Relaxed structures from a DFT study of interstitial H near the interface of amorphous SiO2 on amorphous InGaZnO4

They can include metastable forms and reference structures, such as a clean host or a free molecule. Learned potentials proposed many of the starting structures, and made any amorphous part.

A periodic cell (Ga20HIn20O150Si35Zn20, charge +1), relaxed in r2SCAN:
246
Lattice="11 0 0 0 11 0 0 0 26.3236" pbc="T T T"
Si 9.321 10.103 0.129
O 4.745 10.293 0.1
O 7.629 9.989 0.198
O 6.728 1.908 0.413
O 9.773 0.568 0.491
O 1.555 7.485 0.52
Zn 8.839 2.163 0.622
O 4.656 3.765 0.59
Zn 0.463 5.795 0.59
Ga 6.28 0.175 0.737
O 2.168 2.516 0.743
O 2.08 10.431 0.815
In 5.421 5.812 0.931
O 9.557 6.028 1.012
O 6.66 7.482 1.164
O 10.006 9.048 1.186
In 8.647 7.579 1.918
Ga 0.916 8.746 1.887
Zn 3.015 3.896 1.974
In 1.88 1.018 2.195
O 9.055 3.246 2.203
O 1.072 4.75 2.206
O 6.053 10.817 2.503
O 4.315 5.427 2.683
Zn 4.606 9.407 2.663
O 2.701 8.478 2.822
Ga 10.697 3.636 2.875
O 10.956 7.503 3.093
O 0.72 10.27 3.148
O 6.013 2.867 3.181
O 3.498 10.953 3.319
O 0.476 2.053 3.369
O 3.158 2.563 3.441
Zn 7.864 2.495 3.477
Zn 3.668 7.017 3.721
O 8.165 8.564 3.694
Ga 5.562 4.534 3.792
O 7.022 5.655 3.925
Zn 0.806 5.935 3.886
Zn 7.392 10.302 3.868
In 5.024 1.23 4
Ga 2.244 9.855 4.14
O 8.553 0.838 4.243
O 5.131 8.255 4.227
O 10.364 4.557 4.513
In 10.636 0.624 4.66
In 9.968 8.207 4.799
O 2.422 6.166 4.925
Zn 6.822 7.428 4.861
Ga 2.536 2.234 5.148
O 6.153 10.917 5.286
O 1.744 0.583 5.402
In 8.407 4.965 5.381
O 4.771 4.605 5.458
O 7.29 3.182 5.602
O 2.651 9.033 5.699
O 10.579 9.863 5.798
O 4.234 1.91 5.914
O 8.606 6.982 5.882
Zn 5.006 9.336 5.937
O 0.199 7.023 6.111
O 10.107 1.876 6.315
O 1.866 3.578 6.275
Zn 10.866 3.669 6.318
Ga 3.151 4.994 6.258
In 7.908 1.25 6.351
Ga 1.907 7.539 6.486
Ga 5.637 3.526 6.735
O 6.192 7.941 6.89
In 1.964 10.514 7.238
O 9.451 4.79 7.309
O 3.018 6.393 7.427
Ga 9.988 6.656 7.493
O 8.139 10.516 7.484
Ga 4.484 0.985 7.626
O 6.114 1.843 7.609
O 4.226 10.163 7.551
O 6.584 4.925 7.681
Zn 10.008 9.862 7.661
Ga 7.503 8.82 7.823
O 4.003 3.908 7.918
O 2.736 1.274 8.248
O 1.6 8.635 8.171
Zn 10.349 1.685 8.338
Zn 5.669 6.612 8.338
O 9.194 8.141 8.301
O 8.468 2.214 8.433
Ga 2.389 3.058 8.444
O 0.303 0.013 8.498
Ga 7.964 4.024 8.585
O 0.554 3.269 8.729
O 0.341 6.211 8.804
Ga 6.808 1.465 9.387
In 2.314 6.945 9.366
O 4.369 7.619 9.47
O 6.783 9.032 9.532
Ga 10.771 4.697 9.616
O 5.018 0.71 9.68
In 4.723 9.615 9.678
Zn 4.844 4.098 9.82
O 6.625 3.291 9.932
O 8.946 4.836 9.946
Zn 0.93 9.571 9.908
O 3.084 3.071 10.28
O 6.308 6.101 10.456
O 3.516 5.569 10.567
O 2.818 10.114 10.737
O 7.636 0.65 10.828
In 8.265 9.595 10.813
O 10.264 10.099 10.807
In 3.133 1.131 10.885
O 1.431 7.971 11.061
Ga 7.927 5.749 11.239
O 9.736 2.324 11.251
O 0.532 4.905 11.309
Ga 4.801 6.747 11.303
Zn 2.473 4.34 11.614
Ga 10.486 0.694 11.673
O 9.024 7.135 11.737
In 7.743 2.631 11.797
O 1.173 1.489 11.916
O 4.765 8.501 12.026
In 0.138 6.883 12.239
O 5.687 2.476 12.317
Zn 10.996 3.334 12.292
O 7.625 4.581 12.629
In 2.715 8.961 12.693
O 7.569 9.419 12.769
O 3.577 1.044 12.988
O 4.55 5.736 13.084
O 9.906 10.98 13.348
O 2.198 7.01 13.435
Si 5.076 1.498 13.494
O 2.275 4.392 13.514
Zn 8.521 7.882 13.516
Ga 5.748 9.173 13.514
O 5.921 0.101 13.609
Zn 7.885 0.166 13.656
O 10.456 8.331 13.661
O 10.636 5.404 13.812
O 1.341 10.215 13.808
O 8.247 2.046 13.937
In 5.906 4.182 13.874
Si 3.108 5.745 13.932
In 1.748 1.418 14.017
H 0.538 5.011 13.958
O 10.908 2.617 14.068
Si 10.787 9.831 14.133
O 6.654 7.76 14.413
O 4.072 9.229 14.502
O 5.071 2.482 14.748
Si 9.502 2.491 14.883
Si 9.804 5.394 15.271
O 8.679 6.566 15.251
O 9.13 3.962 15.475
O 6.372 5.259 15.498
O 3.439 5.745 15.519
Si 7.019 6.686 15.584
O 10.298 9.961 15.677
O 2.102 1.886 15.915
O 9.771 1.499 16.128
Si 4.088 9.665 16.087
O 0.005 5.678 16.264
O 5.376 10.624 16.256
O 7.883 10.785 16.468
O 2.757 10.439 16.562
Si 9.488 10.989 16.636
O 4.376 3.744 17.017
Si 3.619 5.151 17.026
O 6.758 7.322 17.043
O 4.339 8.419 17.064
Si 6.499 0.211 17.24
Si 2.48 0.95 17.153
O 6.31 1.812 17.374
O 2.129 4.989 17.667
Si 0.604 5.506 17.743
Si 4.955 2.549 17.914
Si 5.362 7.468 17.876
O 3.792 1.424 17.988
O 4.53 6.094 17.987
O 1.277 0.921 18.227
O 9.939 10.75 18.154
O 0.544 6.997 18.365
O 10.636 4.504 18.559
O 6.453 10.558 18.72
Si 10.926 0.684 19.051
O 10.076 2.038 19.305
O 5.822 8.076 19.311
O 5.348 3.123 19.384
O 2.6 8.066 19.655
Si 10.361 3.532 19.82
Si 1.149 7.359 19.805
Si 5.887 9.605 19.894
O 4.349 9.933 20.301
O 3.127 4.004 20.433
O 0.28 10.996 20.456
O 1.317 5.982 20.618
O 0.174 8.372 20.595
O 0.675 3.45 20.745
Si 4.712 3.858 20.659
O 9.129 4.092 20.731
O 5.269 5.369 20.873
Si 3.347 8.817 20.89
Si 1.786 4.532 21.131
O 6.731 9.784 21.253
Si 0.628 9.726 21.375
O 2.207 9.597 21.732
O 4.081 7.667 21.78
O 4.979 3.006 22.006
Si 5.041 6.403 22.094
Si 8.834 3.965 22.317
O 6.511 6.953 22.434
O 7.544 3.045 22.576
O 1.958 4.678 22.721
O 10.85 9.858 22.762
Si 6.759 10.369 22.784
O 6.074 0.833 22.876
O 8.926 8.055 22.87
Si 6.106 2.431 23.004
O 10.17 3.414 23.036
O 8.572 5.418 23.055
O 8.34 10.617 23.099
Si 7.881 6.894 23.245
O 4.407 5.556 23.354
Si 9.447 9.499 23.432
O 6.099 9.369 23.849
Si 2.956 5.05 23.919
O 5.752 2.88 24.526
Si 10.587 3.433 24.605
O 2.385 6.341 24.732
O 0.756 2.346 24.84
O 2.997 3.694 24.821
O 7.598 6.939 24.853
O 9.7 9.457 25.018
O 3.007 0.921 25.15
O 2.841 9.084 25.085
O 10.923 4.927 25.191
Si 2.264 2.369 25.448
O 9.151 3.17 25.356
In 8.72 5.271 25.644
Si 2.763 7.573 25.716
In 6.202 8.462 25.651
Si 3.149 10.47 25.912
Si 5.948 3.221 26.094
O 4.317 7.29 26.204
O 6.882 4.559 26.303

A periodic cell (Ga20HIn20O150Si35Zn20, charge +1), relaxed in r2SCAN:
246
Lattice="11 0 0 0 11 0 0 0 26.3236" pbc="T T T"
O 6.864 4.552 0
Si 9.336 10.106 0.094
O 4.728 10.29 0.132
O 7.639 9.978 0.16
O 6.715 1.897 0.423
O 9.765 0.566 0.506
O 1.558 7.467 0.54
Zn 8.83 2.16 0.631
O 4.635 3.755 0.602
Zn 0.454 5.784 0.595
Ga 6.288 0.154 0.74
O 2.14 2.499 0.752
O 2.066 10.411 0.834
In 5.413 5.807 0.952
O 9.552 6.017 1.03
O 10.02 9.033 1.136
O 6.658 7.479 1.169
In 8.656 7.592 1.91
Ga 0.929 8.749 1.89
Zn 3.009 3.88 1.981
In 1.88 1.005 2.217
O 9.061 3.236 2.214
O 1.073 4.737 2.211
O 6.071 10.796 2.509
O 4.314 5.417 2.7
Zn 4.616 9.395 2.682
O 2.714 8.469 2.842
Ga 10.702 3.622 2.891
O 10.962 7.505 3.094
O 6.022 2.853 3.193
O 0.731 10.263 3.164
O 3.507 10.942 3.338
O 0.481 2.042 3.396
Zn 7.874 2.48 3.491
O 3.167 2.553 3.46
Zn 3.675 7.008 3.749
O 8.175 8.557 3.693
Ga 5.564 4.52 3.802
O 7.026 5.639 3.93
Zn 0.814 5.932 3.885
Zn 7.407 10.294 3.883
In 5.036 1.216 4.013
Ga 2.251 9.841 4.162
O 8.562 0.828 4.262
O 5.144 8.242 4.252
O 10.375 4.55 4.525
In 10.646 0.613 4.692
In 9.969 8.184 4.811
O 2.42 6.155 4.942
Zn 6.836 7.417 4.868
Ga 2.56 2.223 5.173
O 6.163 10.908 5.304
O 1.763 0.576 5.431
In 8.412 4.952 5.384
O 4.78 4.599 5.467
O 7.293 3.165 5.621
O 2.671 9.016 5.722
O 10.606 9.837 5.795
O 4.264 1.903 5.943
O 8.595 6.972 5.889
Zn 5.023 9.322 5.965
O 0.192 7.001 6.132
O 10.087 1.882 6.33
O 1.879 3.561 6.306
Zn 10.872 3.67 6.337
Ga 3.165 4.996 6.279
In 7.902 1.235 6.374
Ga 1.898 7.529 6.512
Ga 5.646 3.512 6.746
O 6.206 7.946 6.933
O 9.432 4.767 7.311
In 2.024 10.494 7.264
O 3.019 6.393 7.451
Ga 9.996 6.624 7.53
O 8.195 10.497 7.464
O 4.26 10.164 7.587
Ga 4.54 0.98 7.663
O 6.156 1.849 7.673
O 6.578 4.904 7.714
Zn 10.059 9.827 7.667
O 4.012 3.913 7.904
Ga 7.522 8.832 7.854
O 1.572 8.619 8.186
O 2.789 1.266 8.296
Zn 10.369 1.663 8.324
Zn 5.652 6.62 8.347
O 9.206 8.123 8.331
Ga 2.392 3.06 8.422
O 0.352 0.017 8.459
O 8.496 2.197 8.544
Ga 7.974 4.018 8.604
O 0.558 3.249 8.743
O 0.343 6.148 8.811
In 2.273 6.947 9.398
Ga 6.859 1.456 9.511
O 4.339 7.644 9.482
O 6.834 9.114 9.566
Ga 10.781 4.648 9.695
In 4.764 9.615 9.739
O 5.09 0.7 9.751
Zn 4.844 4.126 9.791
O 8.939 4.894 9.948
Zn 0.924 9.612 9.947
O 6.623 3.302 9.99
O 3.119 3.071 10.242
O 6.282 6.156 10.406
O 3.504 5.572 10.567
O 2.828 10.09 10.72
O 10.249 10.267 10.725
In 3.062 1.115 10.792
In 8.385 9.426 10.868
O 7.736 0.736 11.037
O 1.382 7.999 11.104
Ga 7.926 5.9 11.172
O 0.589 4.969 11.326
Ga 4.768 6.775 11.283
O 9.835 2.605 11.4
Ga 10.445 0.873 11.624
Zn 2.45 4.282 11.576
O 8.974 7.333 11.64
O 1.196 1.425 11.845
In 7.815 2.828 11.808
O 4.74 8.52 12.045
In 0.159 6.872 12.351
O 5.767 2.623 12.511
O 7.592 4.775 12.591
Zn 10.827 3.768 12.679
In 2.675 8.954 12.7
O 7.511 9.403 12.779
O 3.579 1.118 12.897
O 4.525 5.81 13.083
O 9.885 0.045 13.265
Zn 7.848 0.282 13.264
Si 5.043 1.505 13.454
O 2.408 4.261 13.473
O 2.154 6.963 13.461
Ga 5.728 9.183 13.542
O 5.893 0.147 13.62
O 10.276 5.453 13.628
Zn 8.486 7.881 13.579
O 10.399 8.395 13.641
In 5.905 4.346 13.803
O 1.309 10.24 13.818
In 1.695 1.448 13.906
O 8.206 2.104 13.916
Si 3.067 5.686 13.919
Si 10.729 9.904 14.089
O 10.888 2.562 14.189
O 6.595 7.761 14.469
O 4.027 9.265 14.505
O 4.905 2.492 14.775
Si 9.426 2.496 14.93
Si 9.755 5.414 15.157
H 4.079 2.446 15.316
O 8.63 6.607 15.336
O 9.08 3.987 15.471
O 6.337 5.245 15.522
O 3.431 5.667 15.505
Si 6.984 6.687 15.638
O 10.217 10.031 15.625
O 2.488 1.833 15.74
O 10.993 5.66 16.145
Si 4.03 9.646 16.103
O 9.586 1.516 16.196
O 5.294 10.634 16.294
O 2.697 10.394 16.635
O 7.808 10.697 16.603
Si 9.399 10.978 16.651
Si 3.564 5.112 17.027
O 4.287 8.376 17.043
Si 2.506 0.955 17.096
O 4.34 3.699 17.05
O 6.69 7.28 17.107
Si 6.425 0.18 17.3
O 6.249 1.791 17.411
O 2.062 4.927 17.619
Si 0.539 5.477 17.644
Si 5.282 7.438 17.905
O 1.161 1.119 17.964
Si 4.918 2.528 17.998
O 4.447 6.061 18.006
O 3.741 1.408 18.056
O 9.957 10.732 18.138
O 0.515 6.96 18.295
O 10.576 4.49 18.495
O 6.311 10.564 18.788
Si 10.948 0.726 18.951
O 10.056 2.026 19.314
O 5.708 8.065 19.341
O 5.308 3.121 19.445
Si 1.064 7.356 19.749
O 2.54 8.026 19.654
Si 10.332 3.538 19.785
Si 5.774 9.586 19.948
O 0.502 0.019 20.284
O 3.105 4.127 20.436
O 4.241 9.905 20.373
O 0.079 8.42 20.465
O 1.184 6.017 20.638
O 0.66 3.475 20.699
Si 4.673 3.891 20.704
O 9.103 4.084 20.71
O 5.313 5.366 20.918
Si 3.258 8.752 20.922
Si 1.729 4.585 21.126
Si 0.577 9.746 21.269
O 6.636 9.758 21.294
O 4.017 7.611 21.796
O 2.096 9.478 21.779
O 4.894 3.022 22.046
Si 5.023 6.394 22.135
Si 8.793 3.963 22.295
O 7.485 3.056 22.548
O 6.467 6.991 22.5
O 10.687 9.993 22.57
O 1.916 4.696 22.72
Si 6.651 10.369 22.816
O 5.987 0.845 22.867
O 8.899 8.078 22.867
Si 6.053 2.441 23.01
O 10.122 3.405 23.028
O 8.54 5.426 23.014
O 8.221 10.622 23.155
Si 7.873 6.9 23.25
O 4.381 5.529 23.376
Si 9.392 9.548 23.389
Si 2.92 5.035 23.926
O 5.973 9.39 23.887
O 5.739 2.882 24.541
Si 10.55 3.423 24.596
O 2.363 6.325 24.749
O 0.719 2.335 24.84
O 2.957 3.673 24.818
O 7.622 6.942 24.865
O 9.756 9.53 24.958
O 2.831 9.069 25.104
O 2.973 0.902 25.163
O 10.893 4.915 25.189
O 9.117 3.161 25.353
Si 2.227 2.349 25.455
In 8.705 5.262 25.668
Si 2.756 7.556 25.729
In 6.187 8.446 25.658
Si 3.137 10.455 25.931
Si 5.931 3.211 26.111
O 4.312 7.269 26.207

A periodic cell (Ga20HIn20O150Si35Zn20, charge +1), relaxed in r2SCAN:
246
Lattice="11 0 0 0 11 0 0 0 26.3236" pbc="T T T"
Si 9.322 10.092 0.12
O 4.744 10.283 0.116
O 7.629 9.972 0.194
O 6.727 1.896 0.395
O 9.764 0.56 0.481
O 1.567 7.47 0.519
Zn 8.838 2.159 0.635
O 4.654 3.749 0.581
Zn 0.462 5.788 0.598
Ga 6.289 0.165 0.74
O 2.173 2.505 0.752
O 2.079 10.416 0.822
In 5.424 5.795 0.921
O 9.555 6.025 1.009
O 6.654 7.471 1.171
O 10.019 9.041 1.173
In 8.647 7.582 1.909
Ga 0.942 8.745 1.884
Zn 3.023 3.888 1.984
In 1.896 1.01 2.207
O 9.069 3.239 2.214
O 1.085 4.744 2.211
O 6.077 10.818 2.51
O 4.328 5.421 2.681
Zn 4.636 9.405 2.675
O 2.732 8.474 2.826
Ga 10.713 3.628 2.883
O 10.992 7.495 3.085
O 6.037 2.868 3.181
O 0.749 10.266 3.155
O 3.52 10.957 3.321
O 0.493 2.046 3.377
Zn 7.888 2.497 3.509
O 3.175 2.569 3.469
Zn 3.699 7.015 3.73
O 8.194 8.576 3.684
Ga 5.588 4.539 3.782
O 7.047 5.661 3.918
Zn 0.835 5.93 3.898
Zn 7.423 10.315 3.875
In 5.041 1.24 4.006
Ga 2.271 9.849 4.145
O 5.162 8.253 4.236
O 8.587 0.839 4.268
O 10.39 4.551 4.521
In 10.671 0.621 4.68
In 10 8.191 4.79
O 2.454 6.159 4.942
Zn 6.864 7.446 4.854
Ga 2.566 2.24 5.182
O 6.177 10.936 5.287
O 1.78 0.589 5.432
O 4.806 4.608 5.45
In 8.429 4.972 5.377
O 7.33 3.177 5.599
O 2.704 9.037 5.701
O 10.627 9.844 5.775
O 4.271 1.924 5.943
O 8.633 6.985 5.869
Zn 5.05 9.365 5.938
O 0.246 7.002 6.105
O 10.14 1.876 6.337
O 1.886 3.587 6.318
Zn 10.877 3.675 6.329
Ga 3.195 4.998 6.277
In 7.948 1.247 6.38
Ga 1.959 7.539 6.486
Ga 5.674 3.522 6.725
O 6.23 7.988 6.9
O 9.454 4.791 7.31
In 2.033 10.502 7.266
O 3.195 6.459 7.414
Ga 10.047 6.635 7.503
O 8.188 10.493 7.478
O 6.171 1.865 7.629
Zn 10.056 9.831 7.627
O 4.265 10.175 7.568
Ga 4.548 0.991 7.655
O 6.567 4.939 7.688
O 4.027 3.953 7.901
Ga 7.544 8.804 7.904
Zn 5.397 6.622 8.084
O 1.59 8.608 8.138
O 2.791 1.291 8.292
Zn 10.399 1.674 8.35
O 9.255 8.121 8.304
Ga 2.428 3.091 8.45
O 8.528 2.248 8.485
O 0.342 10.992 8.47
Ga 7.982 4.069 8.601
O 0.596 3.241 8.829
O 0.416 6.122 8.76
Ga 6.869 1.505 9.434
In 2.285 7.012 9.393
O 4.39 7.653 9.466
O 6.899 9.112 9.621
O 5.106 0.711 9.684
Ga 10.8 4.685 9.709
In 4.814 9.623 9.722
Zn 4.934 4.229 9.801
O 6.674 3.317 9.963
O 8.963 4.872 9.982
Zn 0.911 9.653 9.961
O 3.211 3.098 10.257
O 6.25 6.019 10.51
O 3.458 5.634 10.555
O 2.819 10.106 10.621
In 3.13 1.119 10.752
O 7.753 0.772 10.89
In 8.416 9.71 10.893
O 10.383 10.396 10.93
O 1.348 8.024 11.087
Ga 7.925 5.856 11.243
Ga 4.778 6.784 11.276
O 0.552 5.011 11.366
Zn 2.388 4.327 11.485
O 9.945 2.553 11.662
O 8.988 7.294 11.684
In 7.904 2.748 11.8
Ga 10.725 0.905 11.96
O 4.751 8.541 12.014
O 1.42 1.666 12.104
In 0.11 6.928 12.383
O 5.914 2.482 12.457
O 7.623 4.672 12.63
O 3.828 0.779 12.734
In 2.686 8.987 12.661
Zn 10.869 3.823 12.81
O 7.569 9.495 12.793
O 4.483 5.701 13.056
Si 5.17 1.404 13.42
O 2.142 6.917 13.392
O 9.961 0.088 13.486
O 2.332 4.216 13.452
Zn 8.482 7.909 13.538
Ga 5.752 9.199 13.519
Zn 7.985 0.211 13.689
O 10.248 5.46 13.713
In 5.87 4.216 13.779
O 10.368 8.404 13.764
O 1.365 10.137 13.769
O 6.036 0.121 13.861
In 2.483 2.045 13.912
Si 3.046 5.669 13.893
O 8.198 2.121 14.07
Si 10.841 9.889 14.213
O 6.588 7.694 14.299
O 4.57 2.457 14.519
O 10.835 2.689 14.505
O 4.065 9.224 14.479
H 0.52 2.487 15.231
Si 9.294 2.572 15.159
Si 9.688 5.466 15.231
O 6.282 5.234 15.45
O 8.568 6.65 15.392
O 3.342 5.673 15.48
Si 6.905 6.684 15.548
O 8.965 4.072 15.643
O 1.851 1.969 15.84
O 10.361 10.081 15.773
Si 3.974 9.656 16.056
O 10.952 5.687 16.192
O 9.54 1.56 16.385
O 2.671 10.544 16.405
O 5.309 10.499 16.357
O 7.831 10.687 16.536
Si 9.423 10.975 16.74
O 6.498 7.382 16.941
O 4.349 3.741 16.954
Si 3.524 5.115 16.996
Si 2.332 1 17.057
O 4.041 8.401 17.06
Si 6.44 0.155 17.269
O 6.199 1.764 17.288
O 2.033 4.894 17.612
Si 0.524 5.482 17.675
Si 5.145 7.497 17.831
O 3.646 1.47 17.886
Si 4.872 2.529 17.866
O 4.381 6.084 17.974
O 1.133 0.945 18.121
O 0.529 6.962 18.329
O 9.848 10.711 18.267
O 10.559 4.489 18.519
O 6.389 10.62 18.795
Si 10.87 0.681 19.079
O 5.675 8.116 19.24
O 5.266 3.076 19.341
O 10.024 2.029 19.364
O 2.564 8.058 19.645
Si 10.319 3.544 19.812
Si 1.109 7.353 19.772
Si 5.803 9.608 19.906
O 0.369 0.013 20.447
O 3.105 4.036 20.435
O 4.277 9.943 20.351
O 0.126 8.389 20.528
Si 4.687 3.836 20.636
O 1.272 6.001 20.629
O 0.653 3.471 20.708
O 9.107 4.113 20.744
O 5.289 5.331 20.846
Si 3.305 8.778 20.903
Si 1.753 4.551 21.125
O 6.665 9.717 21.261
Si 0.603 9.707 21.357
O 4.069 7.617 21.748
O 2.157 9.504 21.778
O 4.968 2.974 21.972
Si 5.034 6.36 22.072
Si 8.818 3.944 22.328
O 6.494 6.918 22.435
O 7.531 3.01 22.565
O 1.919 4.667 22.719
O 10.787 9.86 22.716
Si 6.705 10.331 22.782
O 6.037 0.804 22.857
O 8.905 8.024 22.869
Si 6.086 2.403 22.986
O 10.159 3.393 23.039
O 8.546 5.385 23.088
O 8.284 10.579 23.094
O 4.385 5.509 23.319
Si 7.859 6.868 23.255
Si 9.409 9.478 23.42
Si 2.934 5.031 23.907
O 6.044 9.345 23.855
O 5.734 2.859 24.508
Si 10.582 3.418 24.609
O 2.386 6.334 24.717
O 0.749 2.328 24.85
O 2.981 3.68 24.815
O 7.582 6.931 24.861
O 9.692 9.451 25.001
O 2.845 9.074 25.089
O 3.004 0.908 25.16
O 10.924 4.912 25.194
O 9.147 3.158 25.361
Si 2.258 2.355 25.455
In 8.719 5.26 25.644
Si 2.767 7.558 25.71
In 6.189 8.451 25.661
Si 3.151 10.456 25.921
Si 5.941 3.204 26.075
O 4.32 7.268 26.192
O 6.874 4.545 26.278

A periodic cell (Ga20HIn20O150Si35Zn20, charge -1), relaxed in r2SCAN:
246
Lattice="11 0 0 0 11 0 0 0 26.3236" pbc="T T T"
O 6.888 4.563 0.023
Si 9.329 10.091 0.13
O 4.764 10.318 0.057
O 7.637 9.985 0.192
O 6.721 1.902 0.377
O 9.771 0.566 0.458
O 1.548 7.487 0.55
Zn 8.841 2.163 0.63
O 4.643 3.769 0.561
Zn 0.463 5.782 0.632
Ga 6.284 0.173 0.745
O 2.161 2.53 0.741
O 2.123 10.47 0.829
In 5.41 5.805 0.974
O 9.561 6.024 1.034
O 6.68 7.457 1.163
O 10.003 9.04 1.194
Zn 2.973 3.897 2.021
In 8.662 7.566 1.964
Ga 0.904 8.706 1.964
In 1.891 1.017 2.224
O 9.026 3.232 2.212
O 1.047 4.737 2.236
O 6.046 10.786 2.499
O 4.287 5.396 2.697
Zn 4.602 9.387 2.74
Ga 10.669 3.616 2.906
O 2.679 8.46 2.866
O 10.913 7.476 3.128
O 5.982 2.834 3.158
O 0.724 10.252 3.161
O 0.427 2.01 3.341
O 3.498 10.927 3.358
O 3.121 2.532 3.462
Zn 7.846 2.491 3.524
O 8.147 8.555 3.708
Ga 5.546 4.497 3.808
Zn 3.631 6.988 3.773
O 7.006 5.618 3.913
Zn 7.38 10.288 3.897
In 5.023 1.207 4.035
Zn 0.753 5.912 3.994
O 5.117 8.2 4.248
Ga 2.225 9.857 4.204
O 8.544 0.814 4.258
O 10.335 4.523 4.534
In 10.633 0.604 4.692
Zn 6.805 7.387 4.891
In 9.931 8.193 4.856
O 2.41 6.119 4.955
Ga 2.547 2.209 5.202
O 6.114 10.858 5.284
O 1.752 0.55 5.427
In 8.368 4.93 5.423
O 4.767 4.578 5.469
O 7.279 3.127 5.555
O 2.64 8.986 5.736
O 10.597 9.838 5.816
O 4.248 1.892 5.94
O 8.561 6.951 5.865
Zn 4.987 9.287 5.979
O 0.179 6.97 6.111
O 10.108 1.868 6.318
O 1.861 3.568 6.271
Ga 3.155 4.981 6.312
In 7.934 1.238 6.391
Zn 10.875 3.663 6.397
Ga 1.866 7.526 6.581
Ga 5.62 3.498 6.771
O 6.17 7.898 6.925
O 9.428 4.754 7.302
In 1.988 10.475 7.312
O 8.16 10.449 7.412
O 2.999 6.379 7.48
Ga 10 6.59 7.539
O 6.146 1.816 7.613
O 6.622 4.886 7.648
O 4.214 10.136 7.574
Ga 4.513 0.953 7.681
Zn 10.03 9.822 7.72
Ga 7.502 8.783 7.846
O 4.01 3.929 7.916
O 1.535 8.592 8.206
O 2.755 1.283 8.252
O 9.197 8.091 8.272
Zn 10.385 1.66 8.353
Zn 5.618 6.563 8.37
O 0.323 0.001 8.491
O 8.499 2.176 8.459
Ga 2.406 3.073 8.504
Ga 7.961 3.987 8.634
O 0.55 3.265 8.717
O 0.352 6.109 8.772
Ga 6.84 1.41 9.433
In 2.25 6.898 9.472
O 4.321 7.587 9.51
O 6.799 9.03 9.538
O 5.049 0.675 9.656
Ga 10.776 4.663 9.72
In 4.759 9.569 9.736
O 6.635 3.241 9.932
Zn 4.851 4.138 9.958
O 8.922 4.888 9.952
Zn 0.875 9.514 10.063
O 3.134 3.08 10.269
O 6.128 5.935 10.408
O 3.409 5.565 10.742
O 2.84 10.068 10.659
O 10.17 10.187 10.716
In 3.101 1.118 10.812
O 7.663 0.608 10.886
In 8.269 9.412 10.951
O 1.384 7.905 11.121
Ga 7.803 5.773 11.219
O 0.588 4.879 11.337
Ga 4.726 6.785 11.341
O 9.721 2.479 11.38
Ga 10.434 0.781 11.62
O 8.618 7.33 11.612
O 1.197 1.216 11.752
In 7.69 2.601 11.841
Zn 2.442 4.212 11.847
O 4.901 8.586 12.022
O 5.623 2.418 12.3
Zn 10.557 3.815 12.572
O 7.476 4.574 12.586
In 0.663 6.758 12.687
In 2.926 9.422 12.774
O 3.671 0.655 12.885
H 2.714 2.982 12.958
O 7.692 9.438 12.971
O 4.569 5.864 13.165
O 9.947 0.026 13.314
Si 5.052 1.395 13.458
Zn 8.629 7.764 13.531
O 1.989 5.199 13.558
O 10.148 5.535 13.589
O 10.54 8.368 13.611
Ga 5.888 9.167 13.576
O 6.031 0.125 13.707
Zn 7.979 0.21 13.708
O 2.497 7.588 13.669
In 1.777 1.605 13.838
In 5.79 4.16 13.883
O 1.369 10.348 13.911
O 8.232 2.1 14.027
Si 3.187 6.164 14.044
O 10.881 2.652 14.061
Si 10.826 9.883 14.106
O 6.645 7.666 14.428
O 4.254 9.33 14.593
O 4.876 2.436 14.67
Si 9.521 2.528 14.939
Si 9.788 5.436 15.165
O 8.686 6.62 15.424
O 6.439 5.175 15.496
O 9.186 3.995 15.551
O 3.57 5.963 15.61
Si 7.026 6.633 15.612
O 10.251 9.965 15.641
O 2.072 1.88 15.827
O 0.079 5.72 16.092
O 9.81 1.518 16.169
Si 4.164 9.734 16.159
O 5.423 10.701 16.404
Si 9.536 0.001 16.648
O 2.809 10.479 16.608
O 7.925 10.829 16.605
O 4.431 3.86 16.991
Si 2.499 1.019 17.081
Si 3.648 5.255 17.063
O 6.717 7.26 17.076
O 4.362 8.48 17.145
Si 6.554 0.306 17.339
O 6.358 1.913 17.401
O 2.134 5.029 17.621
Si 0.602 5.548 17.599
O 3.804 1.536 17.919
Si 4.974 2.64 17.878
Si 5.37 7.503 17.93
O 4.495 6.157 18.123
O 1.341 1.02 18.222
O 10.054 10.752 18.152
O 0.544 7.027 18.273
O 10.637 4.559 18.46
O 6.482 10.699 18.847
Si 10.994 0.745 19.024
O 10.11 2.085 19.264
O 5.883 8.15 19.337
O 5.327 3.19 19.372
O 2.584 8.116 19.602
Si 10.383 3.596 19.735
Si 1.123 7.419 19.714
Si 5.899 9.669 19.938
O 4.345 9.957 20.325
O 0.338 0.086 20.456
O 3.15 4.15 20.463
O 0.146 8.458 20.478
O 1.276 6.079 20.598
O 0.695 3.54 20.672
Si 4.726 3.913 20.661
O 9.155 4.129 20.677
O 5.36 5.388 20.906
Si 3.329 8.827 20.859
Si 1.77 4.638 21.11
Si 0.617 9.767 21.325
O 6.718 9.811 21.316
O 4.055 7.658 21.732
O 2.183 9.579 21.718
O 4.976 3.018 21.988
Si 5.038 6.429 22.099
Si 8.841 3.994 22.26
O 7.552 3.061 22.508
O 6.475 7.021 22.495
O 1.903 4.761 22.71
O 10.822 9.871 22.709
Si 6.754 10.4 22.838
O 6.078 0.869 22.918
O 8.912 8.078 22.865
Si 6.118 2.471 22.989
O 10.162 3.449 23.016
O 8.55 5.445 22.977
Si 7.877 6.909 23.244
O 8.336 10.642 23.151
O 4.371 5.574 23.334
Si 9.448 9.513 23.435
Si 2.921 5.08 23.911
O 6.091 9.402 23.898
O 5.79 2.961 24.501
Si 10.57 3.452 24.591
O 0.741 2.365 24.831
O 2.968 3.707 24.786
O 2.378 6.362 24.754
O 7.625 6.932 24.856
O 9.732 9.449 25.015
O 2.997 0.941 25.133
O 2.834 9.096 25.108
O 10.907 4.94 25.195
O 9.138 3.175 25.344
Si 2.25 2.385 25.448
In 8.715 5.273 25.68
In 6.206 8.457 25.681
Si 2.757 7.588 25.75
Si 3.163 10.496 25.914
Si 5.95 3.235 26.09
O 4.312 7.296 26.233
